Relaxed structures from a DFT study of Ta on W's site beside an adatom of H in free-standing monolayer 2H-WS2

They can include metastable forms and reference structures, such as a clean host or a free molecule. Learned potentials proposed many of the starting structures, and made any amorphous part.

A slab (HS72TaW35, charge -1, net moment 1 μB), relaxed in r2SCAN+rVV10:
109
Lattice="19.0199 0 0 -9.5099 16.4717 0 0 0 19" pbc="T T F"
S 15.845 1.852 7.346
S 4.726 15.542 7.341
S 0.004 1.847 7.384
S 3.167 1.828 7.39
S 6.336 1.829 7.375
S 9.503 1.829 7.364
S 12.673 1.832 7.358
S -1.583 4.579 7.378
S 1.587 4.579 7.384
S 4.752 4.576 7.38
S 7.92 4.577 7.372
S 11.091 4.579 7.364
S 14.263 4.586 7.363
S -3.167 7.324 7.371
S 0.003 7.322 7.378
S 3.17 7.324 7.381
S 6.337 7.323 7.38
S 9.507 7.323 7.375
S 12.68 7.324 7.37
S -4.752 10.066 7.374
S -1.582 10.065 7.374
S 1.587 10.065 7.378
S 4.757 10.068 7.386
S 7.922 10.068 7.387
S 11.095 10.067 7.38
S -6.338 12.806 7.384
S -3.169 12.808 7.375
S 0 12.806 7.371
S 3.175 12.807 7.379
S 6.35 12.809 7.401
S 9.505 12.814 7.406
S -7.906 15.541 7.39
S 1.573 15.549 7.36
S 7.909 15.531 7.411
S -4.751 15.553 7.38
S -1.587 15.552 7.369
W 15.797 0.022 8.874
W 4.756 2.745 8.943
W 7.924 2.744 8.932
W 11.091 2.746 8.922
W 17.424 2.749 8.942
W 14.26 2.753 8.918
W -3.172 5.496 8.932
W -0.001 5.496 8.943
W 3.17 5.496 8.944
W 6.339 5.49 8.939
W 9.509 5.49 8.932
W 12.679 5.491 8.928
W -4.752 8.235 8.934
W -1.584 8.237 8.938
W 1.584 8.238 8.943
W 4.754 8.236 8.945
W 7.924 8.234 8.943
W 11.097 8.233 8.936
W -6.332 10.975 8.942
W -3.166 10.978 8.937
W 0.001 10.98 8.938
W 3.167 10.98 8.944
W 9.513 10.971 8.949
W -4.748 13.721 8.943
W -1.582 13.723 8.934
W 1.582 13.726 8.932
W 4.755 13.731 8.942
W -3.163 16.467 8.937
W -0.002 16.469 8.928
W 3.155 16.467 8.916
W 1.591 2.757 8.954
W 6.337 10.977 8.955
W -7.912 13.708 8.961
W 7.929 13.708 8.991
Ta -9.505 16.469 8.989
W -6.32 16.469 8.951
S 3.178 1.833 10.51
S 6.346 1.828 10.499
S 9.512 1.829 10.489
S 12.676 1.83 10.478
S 15.837 1.819 10.479
S -0.003 1.88 10.539
S -1.595 4.582 10.5
S 1.587 4.589 10.51
S 4.757 4.577 10.504
S 7.927 4.573 10.496
S 11.095 4.572 10.489
S 14.261 4.574 10.49
S -3.171 7.321 10.498
S -0.003 7.325 10.505
S 3.169 7.324 10.507
S 6.34 7.317 10.504
S 9.513 7.315 10.499
S 12.682 7.316 10.495
S -4.747 10.059 10.501
S -1.583 10.066 10.501
S 1.582 10.068 10.506
S 4.748 10.062 10.511
S 7.926 10.056 10.512
S 11.104 10.054 10.505
S -6.322 12.796 10.513
S -3.161 12.807 10.501
S 0.002 12.812 10.498
S 3.166 12.817 10.5
S 6.319 12.799 10.526
S 9.527 12.781 10.524
S -7.87 15.534 10.542
S -4.735 15.552 10.507
S -1.578 15.554 10.496
S 1.583 15.558 10.49
S 4.75 15.573 10.481
S 7.99 15.477 10.688
H 8.856 14.928 11.659

A slab (HS72TaW35, charge -1, net moment 1 μB), relaxed in r2SCAN+rVV10:
109
Lattice="19.0199 0 0 -9.5099 16.4717 0 0 0 19" pbc="T T F"
S 9.501 1.83 7.645
S 12.672 1.834 7.636
S 15.848 1.869 7.622
S 11.09 4.582 7.645
S 14.264 4.591 7.644
S 1.569 15.548 7.64
S 4.715 15.53 7.618
S 0.006 1.83 7.694
S 3.163 1.827 7.687
S 6.332 1.828 7.662
S -1.578 4.579 7.668
S 1.587 4.575 7.678
S 4.75 4.575 7.669
S 7.918 4.578 7.656
S -3.165 7.327 7.656
S 0.005 7.323 7.666
S 3.171 7.324 7.671
S 6.337 7.324 7.669
S 9.506 7.326 7.661
S 12.68 7.327 7.654
S -4.753 10.069 7.663
S -1.582 10.067 7.661
S 1.59 10.065 7.667
S 4.762 10.072 7.68
S 7.922 10.072 7.685
S 11.096 10.07 7.672
S -6.348 12.812 7.689
S -3.173 12.809 7.664
S 0 12.806 7.657
S 3.181 12.804 7.671
S 6.368 12.815 7.711
S 9.501 12.821 7.723
S -7.922 15.543 7.712
S 7.915 15.526 7.748
S -4.757 15.552 7.673
S -1.591 15.551 7.654
W 15.776 0.039 9.133
W 4.756 2.746 9.234
W 7.924 2.745 9.215
W 11.089 2.748 9.202
W 14.259 2.758 9.197
W 17.427 2.752 9.235
W -3.172 5.498 9.217
W 0.001 5.499 9.233
W 3.171 5.497 9.234
W 6.339 5.49 9.226
W 9.508 5.49 9.215
W 12.678 5.493 9.21
W -4.751 8.236 9.22
W -1.583 8.239 9.224
W 1.585 8.239 9.232
W 4.754 8.237 9.236
W 7.924 8.232 9.233
W 11.098 8.231 9.223
W -6.331 10.974 9.237
W -3.165 10.979 9.225
W 0.002 10.981 9.225
W 3.168 10.979 9.236
W 9.516 10.964 9.25
W -4.747 13.721 9.238
W -1.582 13.723 9.22
W 1.582 13.726 9.217
W 4.758 13.729 9.235
W -3.163 16.468 9.225
W -0.004 16.47 9.209
W 3.151 16.468 9.194
Ta 0.001 0.004 9.327
W 3.192 -0.001 9.253
W 1.591 2.758 9.255
W 6.338 10.977 9.258
W -7.915 13.708 9.278
W 7.931 13.7 9.327
S 3.183 1.837 10.807
S 6.349 1.829 10.786
S 9.513 1.83 10.77
S 12.674 1.832 10.755
S 15.836 1.824 10.761
S -0.002 1.896 10.85
S -1.596 4.588 10.788
S 1.588 4.595 10.803
S 4.759 4.578 10.793
S 7.929 4.572 10.781
S 11.095 4.571 10.771
S 14.26 4.575 10.772
S -3.17 7.322 10.783
S -0.003 7.328 10.794
S 3.169 7.325 10.797
S 6.34 7.315 10.794
S 9.515 7.311 10.785
S 12.684 7.313 10.78
S 7.926 10.047 10.81
S 11.11 10.044 10.798
S -4.744 10.057 10.791
S -1.582 10.066 10.788
S 1.58 10.068 10.795
S 4.745 10.059 10.805
S 9.543 12.746 10.843
S -6.313 12.791 10.814
S -3.157 12.806 10.791
S 0.003 12.813 10.784
S 3.163 12.818 10.788
S 6.31 12.792 10.838
S -4.727 15.552 10.801
S -1.576 15.555 10.781
S 1.581 15.561 10.772
S 4.742 15.575 10.761
S -7.842 15.537 10.858
S 8.217 15.345 11.194
H 7.029 15.961 11.382

A slab (HS72TaW35, charge -1, net moment 1 μB), relaxed in HSE06:
109
Lattice="18.9535 0 0 -9.4768 16.4142 0 0 0 19" pbc="T T F"
S 15.79 1.854 7.35
S 4.704 15.483 7.346
S 0.005 1.841 7.396
S 3.156 1.823 7.402
S 6.313 1.823 7.386
S 9.469 1.824 7.374
S 12.627 1.827 7.366
S -1.576 4.565 7.388
S 1.582 4.564 7.396
S 4.735 4.561 7.392
S 7.892 4.561 7.383
S 11.052 4.565 7.374
S 14.213 4.573 7.371
S -3.156 7.3 7.381
S 0.003 7.297 7.389
S 3.159 7.299 7.392
S 6.315 7.298 7.391
S 9.473 7.299 7.385
S 12.635 7.3 7.38
S -4.735 10.031 7.385
S -1.577 10.031 7.385
S 1.582 10.03 7.39
S 4.74 10.033 7.398
S 7.894 10.034 7.399
S 11.056 10.032 7.391
S -6.317 12.762 7.396
S -3.159 12.764 7.386
S 0 12.762 7.382
S 3.164 12.761 7.39
S 6.331 12.765 7.416
S 9.47 12.77 7.421
S -7.878 15.487 7.404
S -4.735 15.499 7.391
S -1.583 15.498 7.379
S 1.565 15.495 7.369
S 7.881 15.475 7.424
W 15.735 0.028 8.868
W 7.896 2.735 8.938
W 11.051 2.737 8.927
W 14.209 2.745 8.921
W 17.363 2.742 8.947
W -3.162 5.478 8.937
W 0 5.478 8.95
W 6.317 5.472 8.946
W 9.475 5.471 8.938
W 12.634 5.474 8.933
W -4.736 8.207 8.94
W -1.579 8.209 8.944
W 1.579 8.21 8.95
W 7.896 8.205 8.95
W 11.058 8.204 8.943
W -6.31 10.936 8.949
W -3.155 10.941 8.943
W 0.001 10.943 8.944
W -4.731 13.674 8.95
W -1.577 13.676 8.94
W 1.576 13.678 8.937
W 4.739 13.682 8.948
W -3.152 16.411 8.943
W -0.003 16.412 8.933
W 3.143 16.41 8.919
W 3.18 -0.001 8.959
W 1.587 2.749 8.961
W 4.74 2.737 8.95
W 3.16 5.478 8.951
W 4.737 8.208 8.952
W 3.156 10.942 8.951
W 6.314 10.938 8.963
W 9.48 10.931 8.957
W -7.884 13.659 8.969
W 7.902 13.659 9.004
Ta -9.472 16.412 9.001
S 3.167 1.828 10.512
S 6.325 1.823 10.501
S 9.479 1.823 10.49
S 12.631 1.823 10.476
S 15.78 1.811 10.475
S -0.003 1.879 10.543
S -1.59 4.567 10.501
S 1.582 4.574 10.512
S 4.741 4.562 10.506
S 7.9 4.557 10.498
S 11.056 4.556 10.49
S 14.211 4.558 10.489
S -3.16 7.296 10.499
S -0.003 7.3 10.506
S 3.158 7.299 10.509
S 6.318 7.292 10.507
S 9.48 7.289 10.5
S 12.638 7.29 10.496
S -4.731 10.025 10.503
S -1.578 10.031 10.502
S 1.576 10.033 10.508
S 4.73 10.027 10.514
S 7.898 10.02 10.515
S 11.066 10.018 10.507
S 9.496 12.733 10.527
S -6.299 12.751 10.515
S -3.15 12.763 10.503
S 0.002 12.768 10.499
S 3.154 12.773 10.501
S 6.293 12.753 10.529
S -7.838 15.479 10.546
S -4.717 15.498 10.509
S -1.572 15.5 10.497
S 1.577 15.505 10.49
S 4.735 15.522 10.477
S 7.973 15.412 10.715
H 8.848 14.868 11.654

A slab (HS72TaW35, charge -2), relaxed in r2SCAN+rVV10:
109
Lattice="19.0199 0 0 -9.5099 16.4717 0 0 0 19" pbc="T T F"
S 9.51 7.309 7.348
S 7.9 10.048 7.32
S 11.121 10.048 7.32
S 3.167 1.825 7.391
S 6.336 1.821 7.382
S 9.51 1.821 7.376
S 12.684 1.821 7.381
S 15.854 1.825 7.39
S 0.001 1.856 7.38
S -1.585 4.582 7.379
S 1.586 4.582 7.379
S 4.751 4.572 7.374
S 7.921 4.566 7.364
S 11.099 4.566 7.364
S 14.27 4.572 7.373
S -3.165 7.325 7.371
S 0.001 7.326 7.377
S 3.166 7.325 7.371
S 6.33 7.313 7.356
S 12.691 7.313 7.355
S -4.753 10.073 7.374
S -1.583 10.07 7.381
S 1.584 10.07 7.381
S 4.754 10.073 7.374
S -6.362 12.821 7.414
S -3.181 12.811 7.394
S 0 12.81 7.387
S 3.182 12.811 7.394
S 6.363 12.821 7.414
S 9.51 12.847 7.397
S -7.906 15.519 7.414
S -4.754 15.547 7.394
S -1.586 15.549 7.386
S 1.586 15.549 7.385
S 4.755 15.547 7.393
S 7.907 15.519 7.414
W 9.511 10.958 8.817
W 4.755 2.748 8.942
W 7.925 2.742 8.935
W 11.095 2.742 8.934
W 14.266 2.748 8.942
W -3.17 5.5 8.936
W 0 5.5 8.941
W 3.171 5.5 8.937
W 6.34 5.491 8.927
W 9.51 5.485 8.918
W 12.68 5.491 8.927
W -4.754 8.236 8.928
W -1.585 8.239 8.94
W 1.585 8.239 8.94
W 4.755 8.236 8.928
W 7.922 8.232 8.902
W 11.099 8.232 8.902
W -3.17 10.975 8.946
W 0 10.979 8.947
W 3.171 10.975 8.946
W 6.357 10.965 8.931
W 12.664 10.965 8.93
W 1.586 13.721 8.95
W -3.167 16.465 8.949
W 0 16.466 8.944
W 3.167 16.465 8.949
Ta 0 0.011 8.98
W 3.189 0.003 8.959
W 15.831 0.004 8.959
W -1.59 2.763 8.951
W 1.591 2.763 8.951
W -4.759 13.726 8.965
W -1.585 13.721 8.95
W 4.759 13.726 8.964
W 7.965 13.708 9.028
W 11.056 13.708 9.028
S 3.176 1.844 10.512
S 6.344 1.833 10.502
S 9.51 1.832 10.499
S 12.677 1.833 10.502
S 15.844 1.844 10.511
S 0 1.886 10.54
S -1.59 4.595 10.506
S 1.591 4.595 10.506
S 4.76 4.584 10.497
S 7.928 4.579 10.488
S 11.092 4.579 10.488
S 14.26 4.584 10.496
S -3.176 7.327 10.498
S 0 7.327 10.503
S 3.176 7.327 10.498
S 6.35 7.328 10.484
S 9.51 7.324 10.464
S 12.67 7.327 10.484
S -4.769 10.058 10.495
S -1.585 10.062 10.509
S 1.586 10.062 10.509
S 4.77 10.058 10.495
S 7.974 10.08 10.457
S 11.048 10.08 10.458
S -6.329 12.779 10.531
S -3.169 12.802 10.514
S 0 12.807 10.511
S 3.169 12.802 10.514
S 6.33 12.78 10.531
S -4.743 15.557 10.523
S -1.581 15.553 10.51
S 1.582 15.553 10.51
S 4.744 15.558 10.523
S -7.885 15.569 10.561
S 7.885 15.57 10.56
S 9.51 12.991 10.782
H 9.509 14.112 11.68

A slab (HS72TaW35, charge -2), relaxed in r2SCAN+rVV10:
109
Lattice="19.0199 0 0 -9.5099 16.4717 0 0 0 19" pbc="T T F"
S 12.671 1.834 7.34
S 15.848 1.852 7.317
S 14.265 4.588 7.349
S 1.567 15.548 7.344
S 4.71 15.535 7.301
S 0.006 1.832 7.389
S 3.164 1.825 7.392
S 6.333 1.828 7.374
S 9.501 1.83 7.356
S -1.58 4.576 7.368
S 1.585 4.574 7.384
S 4.751 4.576 7.38
S 7.92 4.579 7.37
S 11.091 4.583 7.357
S -3.167 7.326 7.365
S 0.002 7.321 7.373
S 3.17 7.324 7.379
S 6.338 7.327 7.379
S 9.508 7.328 7.375
S 12.68 7.326 7.367
S -4.755 10.068 7.374
S -1.585 10.065 7.37
S 1.584 10.063 7.372
S 4.761 10.076 7.385
S 7.925 10.076 7.389
S 11.095 10.072 7.381
S -6.345 12.81 7.391
S -3.174 12.808 7.374
S -0.005 12.804 7.362
S 3.172 12.803 7.364
S 6.363 12.819 7.403
S 9.496 12.83 7.426
S -7.92 15.542 7.41
S 7.93 15.518 7.377
S -4.756 15.552 7.381
S -1.591 15.552 7.365
W 6.294 16.466 8.807
W 4.755 2.745 8.943
W 7.925 2.744 8.928
W 11.092 2.746 8.91
W 14.267 2.749 8.894
W 17.419 2.741 8.925
W -3.172 5.494 8.921
W -0.004 5.495 8.938
W 3.169 5.497 8.942
W 6.339 5.492 8.937
W 9.51 5.491 8.928
W 12.682 5.489 8.92
W -4.751 8.234 8.931
W -1.584 8.236 8.932
W 1.582 8.238 8.939
W 4.753 8.241 8.942
W 7.925 8.24 8.942
W 11.1 8.235 8.936
W -6.332 10.976 8.946
W -3.167 10.977 8.935
W -0.001 10.98 8.931
W 3.163 10.981 8.936
W -4.749 13.721 8.946
W -1.582 13.723 8.929
W 1.581 13.724 8.917
W 4.747 13.752 8.915
W -3.163 16.466 8.936
W -0.001 16.469 8.918
W 3.159 16.465 8.891
W 1.589 2.752 8.956
W 6.341 10.984 8.955
W 9.515 10.973 8.953
W -7.911 13.71 8.978
W 7.938 13.755 9.025
Ta 9.483 16.449 9.019
W -6.322 16.468 8.956
S 15.843 1.771 10.441
S 3.177 1.833 10.513
S 6.348 1.829 10.496
S 9.517 1.829 10.48
S 12.684 1.825 10.455
S -0.01 1.884 10.541
S -1.6 4.57 10.487
S 1.583 4.589 10.506
S 4.756 4.578 10.502
S 7.929 4.573 10.492
S 11.099 4.569 10.481
S 14.268 4.561 10.478
S -3.17 7.315 10.491
S -0.005 7.323 10.501
S 3.168 7.326 10.503
S 6.339 7.321 10.501
S 9.514 7.316 10.496
S 12.685 7.311 10.491
S -4.745 10.056 10.5
S -1.582 10.064 10.496
S 1.579 10.069 10.5
S 4.746 10.07 10.505
S 7.926 10.062 10.514
S 11.105 10.053 10.51
S -6.316 12.793 10.522
S -3.158 12.806 10.499
S 0.005 12.813 10.489
S 3.17 12.827 10.482
S 6.306 12.811 10.523
S 9.529 12.787 10.541
S -4.732 15.553 10.51
S -1.574 15.554 10.491
S 1.592 15.557 10.475
S 4.777 15.585 10.453
S -7.867 15.535 10.556
S 8.058 15.435 10.802
H 9.014 14.845 11.699

A slab (HS72TaW35, charge -2), relaxed in HSE06:
109
Lattice="18.9535 0 0 -9.4768 16.4142 0 0 0 19" pbc="T T F"
S 7.864 10.01 7.323
S 11.09 10.01 7.323
S 3.156 1.819 7.403
S 6.314 1.814 7.392
S 9.477 1.814 7.387
S 12.639 1.814 7.393
S 15.798 1.819 7.403
S 0 1.853 7.391
S 7.893 4.549 7.373
S 11.061 4.548 7.373
S -1.58 4.566 7.39
S 1.58 4.567 7.39
S 4.733 4.556 7.383
S 14.22 4.556 7.383
S -3.153 7.299 7.38
S 0 7.301 7.387
S 3.153 7.299 7.381
S 6.306 7.286 7.363
S 9.477 7.282 7.353
S 12.648 7.286 7.363
S -4.735 10.038 7.383
S -1.578 10.036 7.392
S 1.579 10.036 7.393
S 4.735 10.038 7.383
S -6.344 12.779 7.428
S -3.171 12.768 7.406
S 0 12.766 7.399
S 3.171 12.768 7.406
S 6.344 12.779 7.429
S 9.477 12.808 7.411
S -7.877 15.464 7.428
S -4.738 15.493 7.407
S -1.581 15.494 7.398
S 1.581 15.494 7.398
S 4.738 15.493 7.407
S 7.877 15.464 7.428
W 9.477 10.914 8.808
W 4.739 2.739 8.948
W 7.898 2.733 8.94
W 11.056 2.733 8.94
W 14.214 2.739 8.949
W -3.16 5.481 8.942
W 0 5.481 8.947
W 3.16 5.481 8.942
W 6.318 5.472 8.931
W 9.477 5.466 8.92
W 12.636 5.472 8.931
W -4.738 8.206 8.931
W -1.579 8.211 8.945
W 1.58 8.211 8.945
W 4.738 8.206 8.932
W 7.894 8.203 8.903
W 11.06 8.203 8.903
W 6.332 10.926 8.934
W 12.622 10.926 8.934
Ta 0 0.013 8.988
W 3.18 0.005 8.968
W 15.774 0.005 8.968
W -1.586 2.756 8.958
W 1.587 2.756 8.958
W -3.16 10.938 8.952
W 0 10.941 8.954
W 3.16 10.938 8.952
W -4.742 13.677 8.973
W -1.58 13.673 8.958
W 1.58 13.673 8.958
W 4.742 13.678 8.973
W 7.936 13.663 9.04
W 11.018 13.663 9.04
W -3.155 16.408 8.957
W 0 16.409 8.952
W 3.155 16.408 8.957
S 3.166 1.84 10.514
S 6.322 1.828 10.504
S 9.477 1.827 10.501
S 12.632 1.828 10.504
S 15.788 1.84 10.514
S 0 1.884 10.544
S -1.585 4.58 10.507
S 1.585 4.58 10.507
S 4.744 4.57 10.497
S 7.901 4.565 10.487
S 11.053 4.565 10.487
S 14.209 4.57 10.497
S -3.166 7.302 10.498
S 0 7.302 10.504
S 3.166 7.302 10.498
S 6.33 7.303 10.482
S 9.477 7.3 10.46
S 12.624 7.303 10.482
S -4.753 10.022 10.495
S -1.581 10.027 10.51
S 1.581 10.027 10.51
S 4.754 10.022 10.495
S 7.95 10.046 10.451
S 11.004 10.045 10.451
S -6.307 12.731 10.533
S 6.307 12.731 10.533
S -3.158 12.757 10.517
S 0 12.762 10.515
S 3.158 12.757 10.517
S -4.726 15.503 10.527
S -1.576 15.499 10.514
S 1.576 15.499 10.514
S 4.726 15.503 10.527
S -7.854 15.518 10.565
S 7.854 15.518 10.565
S 9.477 12.962 10.803
H 9.476 14.081 11.677

A slab (HS72TaW35), relaxed in r2SCAN+rVV10:
109
Lattice="19.0199 0 0 -9.5099 16.4717 0 0 0 19" pbc="T T F"
S 3.183 1.831 7.937
S 6.345 1.829 7.936
S 9.507 1.83 7.937
S 12.667 1.832 7.937
S 0.022 1.879 7.911
S 15.813 1.851 7.923
S -1.588 4.592 7.932
S 1.594 4.588 7.936
S 4.759 4.578 7.936
S 7.925 4.576 7.936
S 11.091 4.578 7.937
S 14.257 4.585 7.937
S -3.17 7.324 7.937
S 0.002 7.324 7.937
S 3.172 7.325 7.935
S 6.34 7.321 7.936
S 9.509 7.321 7.936
S 12.678 7.323 7.936
S -4.75 10.063 7.936
S -1.582 10.065 7.936
S 1.586 10.066 7.937
S 4.752 10.062 7.935
S 7.924 10.062 7.937
S 11.098 10.062 7.936
S -6.331 12.801 7.936
S -3.165 12.808 7.937
S 0.002 12.809 7.937
S 3.168 12.808 7.938
S 6.333 12.797 7.937
S 9.515 12.8 7.937
S -7.886 15.533 7.914
S 7.893 15.513 7.911
S -4.741 15.554 7.936
S -1.58 15.554 7.936
S 1.582 15.555 7.938
S 4.739 15.551 7.933
W 3.189 0 9.499
W 9.51 0 9.501
W 12.673 0 9.501
H 17.391 0.94 9.5
W 4.762 2.747 9.499
W 7.926 2.746 9.5
W 11.088 2.747 9.501
W -1.588 2.782 9.5
W 1.609 2.761 9.499
W 14.242 2.759 9.501
W -3.173 5.496 9.5
W 0.002 5.495 9.5
W 3.175 5.499 9.499
W 6.342 5.492 9.499
W 9.508 5.492 9.5
W 12.675 5.496 9.5
W -4.755 8.236 9.5
W -1.583 8.237 9.5
W 1.588 8.237 9.5
W 4.755 8.236 9.5
W 7.925 8.234 9.499
W 11.094 8.235 9.5
W -6.333 10.974 9.5
W -3.166 10.979 9.5
W 0.002 10.98 9.5
W 3.17 10.978 9.5
W 6.335 10.972 9.5
W 9.512 10.974 9.5
W -7.916 13.71 9.5
W -4.748 13.722 9.5
W -1.581 13.724 9.5
W 1.585 13.724 9.501
W 4.751 13.722 9.501
W 7.923 13.698 9.5
Ta -9.477 16.452 9.5
W -3.161 16.469 9.5
W 6.306 16.456 9.501
S 3.183 1.831 11.061
S 6.345 1.83 11.063
S 9.506 1.83 11.064
S 12.667 1.833 11.065
S 0.022 1.879 11.089
S 15.814 1.851 11.078
S -1.587 4.592 11.068
S 1.594 4.588 11.063
S 4.759 4.578 11.062
S 7.924 4.577 11.063
S 11.09 4.578 11.063
S 14.257 4.586 11.064
S -3.17 7.324 11.063
S 0.002 7.324 11.063
S 3.172 7.325 11.064
S 6.34 7.32 11.063
S 9.509 7.321 11.063
S 12.678 7.324 11.063
S -4.75 10.063 11.063
S -1.582 10.065 11.064
S 1.586 10.065 11.064
S 4.753 10.062 11.065
S 7.925 10.061 11.063
S 11.098 10.062 11.063
S -6.331 12.801 11.063
S -3.165 12.808 11.063
S 0.002 12.809 11.064
S 3.168 12.807 11.064
S 6.334 12.797 11.064
S 9.516 12.8 11.062
S -7.885 15.533 11.085
S 7.894 15.513 11.089
S -4.742 15.554 11.063
S -1.581 15.554 11.064
S 1.581 15.555 11.064
S 4.739 15.551 11.069

A slab (HS72TaW35), relaxed in HSE06:
109
Lattice="18.9535 0 0 -9.4768 16.4142 0 0 0 19" pbc="T T F"
S 3.172 1.825 7.944
S 6.322 1.823 7.943
S 9.473 1.824 7.942
S 12.623 1.826 7.94
S 15.759 1.845 7.928
S 0.02 1.875 7.917
S -1.583 4.579 7.936
S 1.588 4.572 7.942
S 4.742 4.562 7.944
S 7.897 4.561 7.943
S 11.052 4.562 7.942
S 14.207 4.57 7.941
S -3.159 7.3 7.943
S 0.002 7.299 7.943
S 3.161 7.299 7.942
S 6.318 7.295 7.943
S 9.476 7.295 7.943
S 12.634 7.298 7.942
S -4.734 10.029 7.942
S -1.577 10.031 7.942
S 1.579 10.03 7.942
S 4.735 10.027 7.941
S 7.897 10.026 7.943
S 11.059 10.027 7.943
S -6.308 12.756 7.943
S -3.154 12.764 7.943
S 0.001 12.764 7.942
S 3.156 12.763 7.941
S 6.312 12.752 7.941
S 9.482 12.754 7.943
S -7.854 15.477 7.918
S -4.724 15.499 7.943
S -1.576 15.499 7.942
S 1.575 15.5 7.941
S 4.72 15.496 7.935
S 7.863 15.459 7.916
W 3.179 0.001 9.502
W 9.476 0 9.501
W 12.628 0 9.499
H 17.328 0.938 9.5
W 4.746 2.738 9.502
W 7.898 2.737 9.502
W 11.049 2.737 9.5
W 14.192 2.749 9.5
W -1.585 2.776 9.5
W 1.603 2.752 9.501
W -3.162 5.478 9.501
W 0.001 5.477 9.501
W 3.163 5.48 9.502
W 6.319 5.473 9.502
W 9.475 5.473 9.502
W 12.631 5.477 9.501
W -4.739 8.208 9.501
W -1.578 8.209 9.501
W 1.582 8.209 9.501
W 4.738 8.207 9.502
W 7.897 8.205 9.502
W 11.055 8.206 9.502
W -6.311 10.936 9.502
W -3.155 10.94 9.502
W 0.001 10.942 9.501
W 3.159 10.94 9.501
W 6.312 10.934 9.501
W 9.479 10.935 9.501
W 7.895 13.649 9.5
W -7.888 13.66 9.501
W -4.731 13.674 9.502
W -1.576 13.676 9.501
W 1.578 13.676 9.5
W 4.734 13.675 9.5
Ta -9.441 16.394 9.5
W -3.15 16.412 9.502
W 6.28 16.398 9.499
S 3.171 1.825 11.059
S 6.323 1.823 11.06
S 9.474 1.824 11.06
S 12.623 1.826 11.059
S 15.759 1.844 11.07
S 0.019 1.874 11.084
S -1.583 4.578 11.065
S 1.588 4.572 11.06
S 4.742 4.562 11.06
S 7.897 4.56 11.061
S 11.052 4.562 11.059
S 14.207 4.569 11.06
S -3.159 7.299 11.06
S 0.002 7.299 11.06
S 3.161 7.3 11.062
S 6.318 7.295 11.06
S 9.476 7.295 11.06
S 12.634 7.298 11.06
S -4.734 10.028 11.061
S -1.577 10.031 11.061
S 1.58 10.031 11.06
S 4.735 10.027 11.061
S 7.896 10.027 11.059
S 11.059 10.027 11.06
S -6.309 12.756 11.06
S -3.154 12.764 11.06
S 0.002 12.765 11.06
S 3.157 12.763 11.059
S 6.311 12.753 11.059
S 9.481 12.755 11.058
S -7.855 15.477 11.084
S -4.724 15.499 11.061
S -1.575 15.499 11.061
S 1.576 15.5 11.059
S 4.721 15.496 11.064
S 7.863 15.46 11.083

A slab (HS72TaW35), relaxed in HSE06:
109
Lattice="18.9535 0 0 -9.4768 16.4142 0 0 0 19" pbc="T T F"
S 3.175 1.82 7.326
S 6.332 1.819 7.319
S 9.487 1.819 7.32
S 12.643 1.819 7.327
S 15.796 1.83 7.328
S 0.015 1.865 7.304
S -1.572 4.564 7.323
S 1.596 4.566 7.319
S 4.752 4.555 7.319
S 7.909 4.554 7.319
S 11.066 4.554 7.321
S 14.222 4.558 7.323
S -3.148 7.293 7.318
S 0.012 7.293 7.318
S 3.171 7.293 7.317
S 6.33 7.288 7.32
S 9.487 7.287 7.321
S 12.646 7.289 7.32
S -4.724 10.022 7.318
S -1.567 10.025 7.317
S 1.59 10.025 7.317
S 4.747 10.02 7.32
S 7.907 10.02 7.327
S 11.069 10.019 7.323
S 6.32 12.744 7.322
S 9.494 12.746 7.329
S -6.299 12.751 7.323
S -3.144 12.759 7.318
S 0.012 12.76 7.317
S 3.168 12.759 7.323
S -7.843 15.476 7.304
S -4.713 15.495 7.319
S -1.565 15.495 7.317
S 1.585 15.496 7.32
S 4.731 15.497 7.322
S 7.88 15.48 7.36
Ta 0.065 0.025 8.882
W 15.747 0.018 8.89
W -1.579 2.747 8.885
W 4.755 2.733 8.879
W 7.909 2.73 8.878
W 11.063 2.732 8.881
W 14.219 2.739 8.886
W 1.602 2.751 8.882
W -3.151 5.475 8.88
W 0.013 5.474 8.879
W 3.174 5.474 8.877
W 6.33 5.465 8.878
W 9.487 5.465 8.879
W 12.643 5.467 8.88
W -4.726 8.202 8.878
W -1.568 8.204 8.876
W 1.591 8.204 8.876
W 4.748 8.199 8.878
W 7.908 8.196 8.881
W 11.068 8.197 8.88
W -6.3 10.929 8.88
W -3.145 10.936 8.876
W 0.012 10.937 8.876
W 3.167 10.933 8.879
W 6.319 10.925 8.885
W 9.492 10.926 8.886
W 7.9 13.609 8.89
W -7.877 13.655 8.885
W -4.718 13.67 8.879
W -1.566 13.671 8.876
W 1.586 13.672 8.878
W 4.744 13.669 8.883
W -6.282 16.407 8.882
W -3.138 16.407 8.877
W 0.009 16.408 8.878
W 3.155 16.405 8.885
S 3.18 1.823 10.436
S 6.333 1.818 10.436
S 9.484 1.818 10.437
S 12.636 1.821 10.441
S 15.795 1.843 10.447
S -1.571 4.571 10.439
S 1.598 4.571 10.439
S 4.752 4.556 10.436
S 7.908 4.553 10.436
S 11.064 4.555 10.438
S 14.221 4.565 10.44
S -3.147 7.296 10.437
S 0.012 7.295 10.436
S 3.169 7.293 10.437
S 6.328 7.286 10.437
S 9.488 7.285 10.438
S 12.648 7.29 10.437
S -4.721 10.022 10.437
S -1.566 10.026 10.435
S 1.588 10.025 10.436
S 4.74 10.015 10.44
S 7.906 10.014 10.441
S 11.075 10.015 10.44
S -6.293 12.749 10.439
S 6.307 12.735 10.45
S 9.505 12.738 10.447
S -3.142 12.758 10.436
S 0.01 12.758 10.436
S 3.162 12.756 10.437
S -4.708 15.494 10.439
S -1.565 15.494 10.437
S 1.578 15.493 10.44
S 4.717 15.49 10.45
S 7.881 15.48 10.358
S 0.019 1.876 10.462
S -7.832 15.473 10.462
H 7.731 15.393 11.696
